Relaxed crystal structures

Au2ZrTiO5 (R-3m), relaxed in r2SCAN+U:
{"group": "R-3m", "cell": {"a": 5.984, "c": 26.684}, "sites": [["Au", "3a", 0, 0, 0], ["Au", "9e", 0.5, 0, 0], ["Zr", "6c", 0, 0, 0.2014], ["Ti", "6c", 0, 0, 0.4329], ["O", "3b", 0, 0, 0.5], ["O", "9d", 0.5, 0, 0.5], ["O", "18h", 0.1664, 0.8336, 0.4089]]}

Au2ZrTiO5 (Cm), relaxed in r2SCAN+U:
{"group": "Cm", "cell": {"a": 12.628, "b": 3.172, "c": 6.378, "beta": 97.33}, "sites": [["Zr", "2a", 0.888, 0, 0.927], ["Ti", "2a", 0.1197, 0.5, 0.1267], ["O", "2a", 0.248, 0.5, 0.0401], ["O", "2a", 0.9503, 0.5, 0.1352], ["O", "2a", 0.0638, 0, 0.9182], ["O", "2a", 0.8592, 0.5, 0.7256], ["O", "2a", 0.1355, 0, 0.3071], ["Au", "2a", 0.9043, 0.5, 0.4312], ["Au", "2a", 0.1003, 0, 0.6124]]}

Au2ZrTiO5 (P-1), relaxed in r2SCAN+U:
{"group": "P-1", "cell": {"a": 6.522, "b": 6.32, "c": 6.374, "alpha": 89.96, "beta": 97.14, "gamma": 104.06}, "sites": [["Zr", "2i", 0.2382, 0.1857, 0.1063], ["Ti", "2i", 0.226, 0.6804, 0.0923], ["O", "2i", 0.5193, 0.2553, 0.0038], ["O", "2i", 0.1148, 0.9001, 0.8912], ["O", "2i", 0.1129, 0.4076, 0.8928], ["O", "2i", 0.2707, 0.9233, 0.2891], ["O", "2i", 0.2752, 0.4635, 0.2911], ["Au", "2i", 0.1938, 0.9171, 0.5891], ["Au", "2i", 0.1975, 0.4311, 0.592]]}

Au2ZrTiO5 (P-1), relaxed in r2SCAN+U:
{"group": "P-1", "cell": {"a": 3.916, "b": 5.678, "c": 47.915, "alpha": 87.67, "beta": 88.37, "gamma": 69.59}, "sites": [["Zr", "2i", 0.907, 0.1667, 0.0288], ["Ti", "2i", 0.1536, 0.5965, 0.0493], ["O", "2i", 0.7197, 0.5341, 0.0466], ["O", "2i", 0.0982, 0.7918, 0.0144], ["O", "2i", 0.3576, 0.2619, 0.0328], ["O", "2i", 0.0053, 0.9355, 0.0645], ["Ti", "2i", 0.0708, 0.8538, 0.1042], ["Zr", "2i", 0.3168, 0.2833, 0.1249], ["O", "2i", 0.8663, 0.1882, 0.1209], ["O", "2i", 0.2184, 0.5147, 0.0891], ["O", "2i", 0.5045, 0.9164, 0.107], ["O", "2i", 0.1281, 0.6587, 0.1391], ["Zr", "2i", 0.1323, 0.6192, 0.1822], ["Ti", "2i", 0.3779, 1.0478, 0.2033], ["O", "2i", -0.056, 0.985, 0.2006], ["O", "2i", 0.3179, 0.2429, 0.1681], ["O", "2i", 0.5826, 0.7149, 0.1864], ["O", "2i", 0.2434, 0.3882, 0.2177], ["Ti", "2i", 0.3063, 0.3165, 0.2573], ["Zr", "2i", 0.5399, 0.7447, 0.2796], ["O", "2i", 0.089, 0.6483, 0.2742], ["O", "2i", 0.4283, 0.9736, 0.2434], ["O", "2i", 0.7326, 0.3853, 0.2595], ["O", "2i", 0.4236, 0.1113, 0.2929], ["Au", "2i", 0.3001, 0.2892, 0.3294], ["O", "2i", 0.525, 0.5612, 0.3192], ["O", "2i", 0.1348, 0.0145, 0.3419], ["Au", "2i", 0.5879, 0.7432, 0.3527], ["O", "2i", 0.0765, 0.4753, 0.3637], ["O", "2i", 0.6347, -0.0486, 0.3836], ["Au", "2i", 0.1379, 0.2267, 0.4006], ["Au", "2i", 0.909, 0.7605, 0.4189], ["Au", "2i", 0.5643, 0.4091, 0.4362], ["Au", "2i", 0.2546, 0.0135, 0.4528], ["Au", "2i", 0.969, 0.5944, 0.473], ["Au", "2i", 0.6524, 0.1903, 0.492]]}

ZrTiO4 (P-1), relaxed in r2SCAN+U:
{"group": "P-1", "cell": {"a": 3.928, "b": 5.784, "c": 7.784, "alpha": 109.78, "beta": 90.08, "gamma": 69.93}, "sites": [["Zr", "2i", 0.8649, 0.2708, 0.1921], ["Ti", "2i", 0.0807, 0.772, 0.3165], ["O", "2i", 0.6548, 0.6974, 0.2976], ["O", "2i", 0.0765, 0.8457, 0.0917], ["O", "2i", 0.3091, 0.3814, 0.2183], ["O", "2i", 0.9115, 0.1628, 0.4214]]}

Au2ZrTiO5 (P-1), relaxed in r2SCAN+U:
{"group": "P-1", "cell": {"a": 5.284, "b": 8.444, "c": 6.426, "alpha": 80.01, "beta": 80.46, "gamma": 106.85}, "sites": [["Zr", "2i", 0.3866, 0.7974, 0.0368], ["Ti", "2i", 0.8161, 0.6049, -0.0173], ["O", "2i", 0.3373, 0.9864, 0.1815], ["O", "2i", 0.6614, 0.7176, 0.1824], ["O", "2i", 0.0754, 0.5626, 0.1569], ["O", "2i", 0.4766, 0.3687, 0.1593], ["O", "2i", 0.8989, 0.2015, 0.1678], ["Au", "2i", 0.2038, 0.8974, 0.5072], ["Au", "2i", 0.5998, 0.6831, 0.5084]]}

Au2ZrTiO5 (P1), relaxed in r2SCAN+U:
{"group": "P1", "cell": {"a": 3.924, "b": 5.704, "c": 47.779, "alpha": 89.41, "beta": 90.27, "gamma": 68.81}, "sites": [["Zr", "1a", 0.919, 0.17, 0.0288], ["Zr", "1a", 0.3519, 0.302, 0.1249], ["Zr", "1a", 0.1952, 0.648, 0.1823], ["Zr", "1a", 0.6252, 0.7903, 0.28], ["Zr", "1a", 0.0767, 0.8274, 0.9711], ["Zr", "1a", 0.6434, 0.6963, 0.8752], ["Zr", "1a", 0.7997, 0.3544, 0.8173], ["Zr", "1a", 0.3629, 0.2234, 0.7214], ["Ti", "1a", 0.1629, 0.6032, 0.0493], ["Ti", "1a", 0.1082, 0.8691, 0.1042], ["Ti", "1a", 0.4386, 0.0798, 0.2035], ["Ti", "1a", 0.3916, 0.359, 0.2575], ["Ti", "1a", 0.8326, 0.3939, 0.9506], ["Ti", "1a", 0.887, 0.1298, 0.8955], ["Ti", "1a", 0.5563, 0.9203, 0.797], ["Ti", "1a", 0.6032, 0.6582, 0.7418], ["O", "1a", 0.7309, 0.541, 0.0466], ["O", "1a", 0.0948, 0.7926, 0.0144], ["O", "1a", 0.3693, 0.2652, 0.033], ["O", "1a", 0.0276, 0.9447, 0.0646], ["O", "1a", 0.9019, 0.2061, 0.121], ["O", "1a", 0.2432, 0.5275, 0.0892], ["O", "1a", 0.5402, 0.9316, 0.1071], ["O", "1a", 0.1786, 0.6797, 0.1394], ["O", "1a", 0.0066, 0.0171, 0.2008], ["O", "1a", 0.3656, 0.269, 0.1683], ["O", "1a", 0.6453, 0.7439, 0.1868], ["O", "1a", 0.3165, 0.4229, 0.218], ["O", "1a", 0.1748, 0.6926, 0.2747], ["O", "1a", 0.5035, 0.0132, 0.2438], ["O", "1a", 0.817, 0.4288, 0.2598], ["O", "1a", 0.5242, 0.1591, 0.293], ["O", "1a", 0.265, 0.4562, 0.9535], ["O", "1a", 0.901, 0.2043, 0.9857], ["O", "1a", 0.6267, 0.7316, 0.9672], ["O", "1a", 0.9685, 0.053, 0.9354], ["O", "1a", 0.0938, 0.7915, 0.8793], ["O", "1a", 0.7519, 0.4706, 0.911], ["O", "1a", 0.455, 0.0675, 0.8929], ["O", "1a", 0.8181, 0.3192, 0.8607], ["O", "1a", 0.9888, 0.9832, 0.7998], ["O", "1a", 0.6265, 0.7313, 0.8321], ["O", "1a", 0.3496, 0.2587, 0.8135], ["O", "1a", 0.6859, 0.581, 0.7818], ["O", "1a", 0.8147, 0.3176, 0.7263], ["O", "1a", 0.4797, 0.997, 0.7572], ["O", "1a", 0.173, 0.5958, 0.7396], ["O", "1a", 0.5143, 0.8554, 0.7064], ["O", "1a", 0.6288, 0.6116, 0.3198], ["O", "1a", 0.2311, 0.0744, 0.3411], ["O", "1a", 0.1903, 0.5295, 0.3643], ["O", "1a", 0.6854, 0.028, 0.3862], ["O", "1a", 0.7554, 0.5678, 0.4096], ["O", "1a", 0.1611, 0.0918, 0.4304], ["O", "1a", 0.2174, 0.6078, 0.4512], ["O", "1a", 0.315, 0.3834, 0.6816], ["Au", "1a", 0.4053, 0.3421, 0.3294], ["Au", "1a", 0.6813, 0.8028, 0.3536], ["Au", "1a", 0.1916, 0.2968, 0.3969], ["Au", "1a", -0.0573, 0.8299, 0.4201], ["Au", "1a", 0.0095, 0.3248, 0.4677], ["Au", "1a", 0.3411, 0.7783, 0.486], ["Au", "1a", 0.6504, 0.1238, 0.503], ["Au", "1a", -0.0374, 0.5124, 0.5202], ["Au", "1a", 0.2714, 0.9258, 0.5401], ["Au", "1a", 0.5704, 0.3198, 0.5593], ["Au", "1a", 0.8941, 0.6967, 0.5752], ["Au", "1a", 0.1929, 0.0914, 0.5941], ["Au", "1a", 0.5016, 0.5084, 0.6146], ["Au", "1a", 0.8193, 0.8902, 0.6311], ["Au", "1a", 0.1291, 0.2327, 0.6484], ["Au", "1a", 0.4502, 0.6979, 0.6671]]}

ZrTiO4 (C2), relaxed in r2SCAN+U:
{"group": "C2", "cell": {"a": 5.531, "b": 5.539, "c": 5.757, "beta": 118.19}, "sites": [["Zr", "2a", 0, 0, 0], ["Ti", "2b", 0, 0.2776, 0.5], ["O", "4c", 0.1923, 0.2528, 0.8878], ["O", "4c", 0.2178, 0.0044, 0.4279]]}

Au2ZrTiO5 (P-1), relaxed in r2SCAN+U:
{"group": "P-1", "cell": {"a": 5.283, "b": 9.14, "c": 11.111, "alpha": 105.97, "beta": 98.02, "gamma": 106.02}, "sites": [["Au", "2i", 0.0158, 0.3585, 0.4872], ["Au", "2i", 0.1896, 0.4182, 0.761], ["Au", "2i", 0.2734, 0.5147, 0.0815], ["Au", "2i", 0.3791, 0.622, 0.3814], ["Zr", "2i", 0.2472, 0.8157, 0.9508], ["Zr", "2i", 0.3552, 0.0409, 0.7492], ["Ti", "2i", 0.2039, 0.9737, 0.4202], ["Ti", "2i", 0.3139, 0.2215, 0.2232], ["O", "2i", 0.0574, 0.9078, 0.5601], ["O", "2i", 0.0639, 0.9185, 0.8216], ["O", "2i", 0.0694, 0.1731, 0.7192], ["O", "2i", 0.1569, 0.2802, 0.0755], ["O", "2i", 0.2977, 0.3854, 0.3551], ["O", "2i", 0.3287, 0.6625, 0.8], ["O", "2i", 0.4049, 0.7538, 0.1049], ["O", "2i", 0.414, 0.1008, 0.3366], ["O", "2i", 0.4199, 0.0376, 0.104], ["O", "2i", 0.48, 0.8641, 0.4039]]}
